Relaxed structures from a DFT study of C on O's site next to W on Hf's site in HfO2 (P21/c); at a 4-fold site of O

They can include metastable forms, forms that only their symmetry keeps from distorting, and reference structures, such as a clean host or a free molecule. Many lattices were held, and may come from another functional. Learned potentials proposed many of the starting structures, and made any amorphous part.

A supercell with the defect (1 C, 31 Hf, 63 O and 1 W atoms, charge -1, net moment 1 μB), relaxed in r2SCAN:
96
Lattice="1.7293 0 -10.4475 9.3624 0 5.2101 -5.1136 -10.3633 0.0068" pbc="T T T"
O -1.324 -8.62 -9.638
Hf 0.406 -2.364 -9.346
Hf -2.478 -10.149 -8.943
O 4.363 -0.856 -8.663
O -0.775 -6.055 -8.629
O 1.053 -9.026 -7.938
O 1.04 -3.851 -7.936
O 1.553 -1.34 -7.763
O 1.534 -6.519 -7.71
O -1.739 -9.499 -7.044
O 3.364 -4.334 -7.022
Hf 5.085 -5.408 -6.764
Hf 5.081 -0.225 -6.754
Hf -0.034 -5.41 -6.728
Hf 2.174 -7.992 -6.298
Hf 2.173 -2.786 -6.314
Hf 7.304 -2.805 -6.312
O 3.952 -1.765 -6.063
O -1.228 -6.916 -6.005
O 3.901 -6.907 -6.035
O 5.743 -9.095 -5.393
O 0.605 -9.117 -5.327
O 0.619 -3.941 -5.329
O 5.741 -3.932 -5.342
O 1.084 -6.46 -5.097
O 6.225 -6.438 -5.13
O 6.237 -1.26 -5.117
C 1.234 -1.092 -5.062
O -2.272 -8.715 -4.409
O 2.932 -8.647 -4.42
O 2.951 -3.48 -4.422
O 8.046 -3.462 -4.419
Hf 4.659 -7.552 -4.157
Hf -0.523 -7.591 -4.132
Hf 4.661 -2.387 -4.15
Hf -0.413 -2.322 -4.142
W -3.358 -10.312 -3.688
Hf 1.747 -10.148 -3.688
Hf 1.748 -4.965 -3.702
Hf 6.868 -4.97 -3.709
O -1.655 -6.064 -3.407
O 3.47 -6.062 -3.421
O 3.515 -0.853 -3.416
O 8.582 -0.866 -3.427
O 5.329 -9.047 -2.8
O 0.156 -9.028 -2.717
O 5.31 -3.853 -2.733
O 0.193 -3.834 -2.715
O 0.658 -6.516 -2.5
O 5.78 -6.526 -2.518
O 5.795 -1.342 -2.506
O 0.7 -1.326 -2.445
O 2.457 -9.489 -1.808
O 2.507 -4.298 -1.82
O 7.613 -4.322 -1.81
O -2.608 -9.542 -1.732
Hf -0.888 -5.393 -1.52
Hf 4.224 -5.392 -1.53
Hf 4.237 -0.216 -1.509
Hf 9.354 -0.171 -1.53
Hf 1.321 -7.973 -1.08
Hf 6.409 -8.02 -1.112
Hf 1.333 -2.819 -1.072
Hf 6.46 -2.801 -1.089
O -2.063 -6.906 -0.81
O 2.98 -6.817 -0.792
O 3.061 -1.739 -0.808
O 8.157 -1.696 -0.816
O 4.693 -8.864 -0.329
O -0.245 -9.099 -0.097
O -0.242 -3.923 -0.101
O 4.867 -3.897 -0.121
O 0.226 -6.428 0.125
O 5.364 -6.382 0.092
O 0.241 -1.254 0.108
O 5.371 -1.244 0.112
O 2.062 -8.623 0.815
O 2.071 -3.454 0.821
O 7.2 -3.458 0.79
Hf -1.328 -7.555 1.093
Hf 3.819 -7.556 1.053
Hf 3.803 -2.372 1.083
Hf 0.901 -10.133 1.531
Hf 0.895 -4.966 1.543
Hf 6.013 -4.942 1.507
O 2.612 -6.046 1.804
O 7.714 -0.878 1.819
O 4.487 -9.08 2.41
O 4.441 -3.848 2.496
O 4.927 -6.534 2.705
O 4.932 -1.336 2.72
O 1.638 -9.485 3.422
O 6.752 -4.31 3.415
Hf 8.471 -0.216 3.685
Hf 5.594 -8.009 4.091
O 7.295 -1.719 4.415

A supercell with the defect (1 C, 31 Hf, 63 O and 1 W atoms, charge -1, net moment 1 μB), relaxed in HSE06:
96
Lattice="1.7293 0 -10.4475 9.3624 0 5.2101 -5.1136 -10.3633 0.0068" pbc="T T T"
O -1.317 -8.632 -9.65
Hf 0.402 -2.363 -9.345
Hf -2.474 -10.15 -8.942
O -0.785 -6.069 -8.612
O 4.355 -0.871 -8.647
O 1.062 -9.028 -7.945
O 1.051 -3.853 -7.942
O 1.542 -1.339 -7.756
O 1.523 -6.518 -7.702
O -1.733 -9.489 -7.057
O 3.374 -4.321 -7.039
Hf 5.081 -5.411 -6.765
Hf 5.076 -0.228 -6.754
Hf -0.039 -5.412 -6.727
Hf 2.176 -7.992 -6.296
Hf 2.177 -2.787 -6.314
Hf 7.308 -2.805 -6.312
O -1.238 -6.906 -5.99
O 3.889 -6.892 -6.018
O 3.946 -1.755 -6.049
O 5.753 -9.094 -5.402
O 0.613 -9.116 -5.334
O 0.63 -3.939 -5.335
O 5.752 -3.93 -5.349
O 1.07 -6.462 -5.089
O 6.213 -6.439 -5.122
O 6.226 -1.263 -5.11
C 1.23 -1.087 -5.054
O -2.273 -8.728 -4.42
O 2.94 -8.662 -4.435
O 2.959 -3.495 -4.438
O 8.057 -3.477 -4.434
Hf 4.654 -7.551 -4.156
Hf 4.656 -2.389 -4.151
Hf -0.532 -7.593 -4.132
Hf -0.417 -2.319 -4.141
W -3.359 -10.324 -3.681
Hf 1.75 -10.149 -3.688
Hf 1.751 -4.965 -3.702
Hf 6.872 -4.97 -3.71
O -1.665 -6.078 -3.392
O 3.459 -6.076 -3.406
O 3.509 -0.868 -3.401
O 8.574 -0.879 -3.411
O 5.339 -9.049 -2.809
O 0.163 -9.031 -2.725
O 5.32 -3.855 -2.741
O 0.203 -3.833 -2.721
O 0.645 -6.513 -2.492
O 5.769 -6.525 -2.511
O 5.788 -1.341 -2.5
O 0.694 -1.321 -2.438
O 2.462 -9.475 -1.824
O 2.517 -4.284 -1.836
O 7.622 -4.308 -1.823
O -2.597 -9.529 -1.743
Hf -0.893 -5.393 -1.519
Hf 4.22 -5.392 -1.53
Hf 4.234 -0.216 -1.51
Hf 9.35 -0.167 -1.529
Hf -3.762 -8.011 -1.119
Hf 1.325 -7.971 -1.079
Hf 6.411 -8.023 -1.111
Hf 1.339 -2.821 -1.071
Hf 6.466 -2.8 -1.089
O -2.075 -6.89 -0.792
O 2.968 -6.8 -0.778
O 3.054 -1.726 -0.793
O 8.151 -1.681 -0.798
O 4.691 -8.851 -0.348
O -0.236 -9.095 -0.104
O -0.231 -3.922 -0.108
O 4.879 -3.892 -0.129
O 0.215 -6.429 0.133
O 5.351 -6.377 0.099
O 0.233 -1.256 0.116
O 5.362 -1.243 0.119
O 2.069 -8.635 0.799
O 2.083 -3.471 0.803
O 7.209 -3.469 0.776
Hf 3.817 -7.558 1.049
Hf -1.334 -7.554 1.094
Hf 3.801 -2.372 1.081
Hf 0.905 -10.131 1.531
Hf 0.901 -4.966 1.543
Hf 6.018 -4.94 1.507
O 2.603 -6.062 1.82
O 7.709 -0.889 1.835
O 4.501 -9.084 2.396
O 4.453 -3.85 2.488
O 4.915 -6.536 2.712
O 4.924 -1.334 2.727
O 1.648 -9.469 3.405
O 6.762 -4.295 3.399
Hf 8.466 -0.215 3.685
O 7.286 -1.703 4.432

A supercell with the defect (1 C, 31 Hf, 63 O and 1 W atoms, charge -1, net moment 1 μB), relaxed in PBEsol:
96
Lattice="1.7293 0 -10.4475 9.3624 0 5.2101 -5.1136 -10.3633 0.0068" pbc="T T T"
O -1.318 -8.624 -9.643
Hf 0.407 -2.36 -9.348
Hf -2.481 -10.144 -8.943
O 4.36 -0.856 -8.661
O -0.779 -6.056 -8.629
O 1.055 -9.025 -7.938
O 1.039 -3.85 -7.936
O 1.553 -1.339 -7.767
O 1.534 -6.519 -7.713
O -1.737 -9.498 -7.048
O 3.366 -4.335 -7.025
Hf 5.087 -5.411 -6.764
Hf 5.084 -0.23 -6.753
Hf -0.032 -5.416 -6.729
Hf 2.173 -7.998 -6.3
Hf 2.167 -2.792 -6.315
Hf 7.3 -2.81 -6.313
O 3.947 -1.762 -6.06
O -1.231 -6.918 -6.004
O 3.9 -6.908 -6.035
O 5.743 -9.097 -5.386
O 0.608 -9.117 -5.326
O 0.618 -3.944 -5.328
O 5.738 -3.932 -5.339
O 1.083 -6.46 -5.099
O 6.225 -6.438 -5.132
O 6.238 -1.26 -5.119
C 1.246 -1.102 -5.07
O -2.266 -8.72 -4.412
O 2.934 -8.647 -4.42
O 2.951 -3.482 -4.425
O 8.048 -3.463 -4.422
Hf 4.66 -7.547 -4.156
Hf -0.518 -7.586 -4.132
Hf 4.657 -2.378 -4.149
Hf -0.401 -2.313 -4.146
W -3.365 -10.289 -3.695
Hf 1.746 -10.144 -3.688
Hf 1.746 -4.961 -3.704
Hf 6.865 -4.964 -3.71
O -1.656 -6.064 -3.406
O 3.469 -6.06 -3.422
O 3.488 -0.855 -3.416
O 8.58 -0.868 -3.425
O 5.326 -9.043 -2.79
O 0.157 -9.028 -2.715
O 0.196 -3.829 -2.714
O 5.31 -3.85 -2.73
O 0.658 -6.518 -2.504
O 5.781 -6.526 -2.519
O 0.71 -1.319 -2.455
O 5.785 -1.341 -2.51
O 2.463 -9.492 -1.805
O 2.509 -4.302 -1.819
O 7.615 -4.321 -1.812
O -2.611 -9.542 -1.748
Hf -0.884 -5.397 -1.521
Hf 4.228 -5.396 -1.531
Hf 4.236 -0.22 -1.511
Hf 9.362 -0.182 -1.526
Hf 1.321 -7.981 -1.081
Hf 6.408 -8.024 -1.113
Hf 1.331 -2.822 -1.075
Hf 6.458 -2.805 -1.089
O -2.064 -6.907 -0.81
O 2.988 -6.829 -0.797
O 3.058 -1.736 -0.805
O 8.154 -1.693 -0.815
O 4.707 -8.887 -0.298
O -0.246 -9.101 -0.097
O -0.241 -3.924 -0.101
O 4.869 -3.899 -0.119
O 0.228 -6.427 0.121
O 5.365 -6.385 0.091
O 0.241 -1.254 0.103
O 5.37 -1.243 0.11
O 2.063 -8.619 0.815
O 2.073 -3.453 0.817
O 7.206 -3.456 0.787
Hf -1.324 -7.55 1.093
Hf 3.82 -7.549 1.057
Hf 3.805 -2.367 1.083
Hf 0.901 -10.129 1.53
Hf 0.894 -4.958 1.541
Hf 6.014 -4.935 1.506
O 2.612 -6.043 1.801
O 7.717 -0.875 1.818
O 4.485 -9.077 2.418
O 4.443 -3.846 2.498
O 4.926 -6.534 2.703
O 4.932 -1.336 2.717
O 1.641 -9.487 3.421
O 6.755 -4.311 3.412
Hf 8.475 -0.221 3.684
Hf 5.591 -8.011 4.093
O 7.293 -1.72 4.414

A supercell with the defect (1 C, 31 Hf, 63 O and 1 W atoms, charge -1, net moment 1 μB), relaxed in RPBE:
96
Lattice="1.7293 0 -10.4475 9.3624 0 5.2101 -5.1136 -10.3633 0.0068" pbc="T T T"
O -1.343 -8.587 -9.611
Hf 0.409 -2.364 -9.351
Hf -2.482 -10.146 -8.944
O -0.752 -6.019 -8.666
O 4.386 -0.819 -8.699
O 1.039 -9.02 -7.929
O 1.022 -3.844 -7.927
O 1.573 -1.341 -7.776
O 1.55 -6.522 -7.722
O -1.753 -9.523 -7.021
O 3.339 -4.371 -6.986
Hf 5.088 -5.403 -6.764
Hf 5.087 -0.223 -6.755
Hf -0.03 -5.409 -6.732
Hf 2.173 -7.993 -6.298
Hf 2.166 -2.783 -6.312
Hf 7.3 -2.805 -6.312
O 3.928 -6.945 -6.074
O 3.968 -1.79 -6.094
O -1.206 -6.946 -6.039
O 5.728 -9.1 -5.377
O 0.595 -9.12 -5.317
O 0.603 -3.946 -5.319
O 5.723 -3.935 -5.331
O 1.102 -6.456 -5.108
O 6.243 -6.434 -5.142
O 6.251 -1.254 -5.126
C 1.252 -1.104 -5.082
O -2.277 -8.689 -4.385
O 2.912 -8.611 -4.383
O 2.931 -3.451 -4.389
O 8.024 -3.428 -4.387
Hf 4.665 -7.553 -4.159
Hf -0.512 -7.588 -4.134
Hf 4.658 -2.38 -4.15
Hf -0.397 -2.319 -4.149
W -3.37 -10.288 -3.707
Hf 1.747 -10.148 -3.684
Hf 1.746 -4.966 -3.702
Hf 6.864 -4.968 -3.709
O 3.495 -6.027 -3.458
O 8.606 -0.834 -3.461
O -1.631 -6.032 -3.442
O 3.51 -0.826 -3.443
O 5.312 -9.039 -2.78
O 0.144 -9.024 -2.706
O 0.178 -3.829 -2.707
O 5.294 -3.845 -2.722
O 0.676 -6.523 -2.513
O 5.799 -6.53 -2.528
O 0.721 -1.328 -2.466
O 5.8 -1.343 -2.518
O 2.442 -9.527 -1.767
O 7.591 -4.355 -1.778
O 2.486 -4.336 -1.785
O -2.64 -9.576 -1.715
Hf -0.882 -5.393 -1.523
Hf 4.232 -5.393 -1.533
Hf 4.233 -0.217 -1.513
Hf 9.367 -0.182 -1.525
Hf 1.319 -7.979 -1.08
Hf 6.409 -8.02 -1.109
Hf 1.329 -2.819 -1.074
Hf 6.455 -2.801 -1.086
O 8.18 -1.731 -0.853
O -2.038 -6.944 -0.849
O 3.01 -6.861 -0.829
O 3.081 -1.773 -0.84
O 4.706 -8.904 -0.275
O -0.261 -9.106 -0.089
O -0.258 -3.928 -0.092
O 4.853 -3.907 -0.11
O 0.244 -6.423 0.113
O 5.384 -6.388 0.081
O 0.257 -1.25 0.093
O 5.384 -1.242 0.101
O 7.183 -3.425 0.82
O 2.039 -8.586 0.853
O 2.046 -3.416 0.855
Hf -1.322 -7.554 1.09
Hf 3.818 -7.55 1.06
Hf 3.805 -2.371 1.083
Hf 0.898 -10.135 1.532
Hf 0.889 -4.962 1.544
Hf 6.012 -4.94 1.508
O 2.636 -6.003 1.766
O 7.735 -0.847 1.784
O 4.465 -9.071 2.429
O 4.427 -3.842 2.507
O 4.942 -6.534 2.694
O 4.947 -1.339 2.71
O 6.73 -4.347 3.448
O 1.615 -9.524 3.457
Hf 8.478 -0.217 3.679
Hf 5.588 -8.007 4.092
O 7.318 -1.755 4.378
